Relaxed structures from a DFT study of the gas-phase ligand exchange InCl3 + SiH3N(CH3)2 → In(N(CH3)2)Cl2 + SiH3Cl

They can include metastable forms and fragments. Learned potentials proposed many of the starting structures.

A free molecule (2 C, 2 Cl, 6 H, 1 In and 1 N atoms, singlet), relaxed in ωB97X-D3(BJ):
12
pbc="F F F"
In -1.412 -0.556 1.171
C -0.165 0.946 -1.128
H -1.219 1.263 -1.178
H 0.098 0.494 -2.104
H 0.455 1.855 -1.005
N 0.042 0.012 -0.04
C 1.406 -0.459 0.099
H 1.747 -0.982 -0.815
H 2.106 0.379 0.284
H 1.494 -1.163 0.941
Cl -1.001 -2.037 2.883
Cl -3.55 0.247 0.894

The reactants' complex (2 C, 3 Cl, 9 H, 1 In, 1 N and 1 Si atoms, singlet), relaxed in ωB97X-D3(BJ):
17
pbc="F F F"
In -1.565 0.353 1.299
Cl -3.353 -0.28 -0.042
Cl -0.99 -1.054 3.055
Cl -1.303 2.631 1.69
C 1.395 0.365 0.635
H 1.504 -0.321 1.486
H 1.325 1.393 1.018
H 2.279 0.283 -0.019
N 0.158 0.03 -0.116
C -0.035 0.954 -1.26
H -0.977 0.713 -1.771
H -0.088 1.989 -0.891
H 0.802 0.869 -1.974
Si 0.194 -1.674 -0.671
H -1.031 -1.91 -1.458
H 1.408 -1.816 -1.515
H 0.278 -2.525 0.532
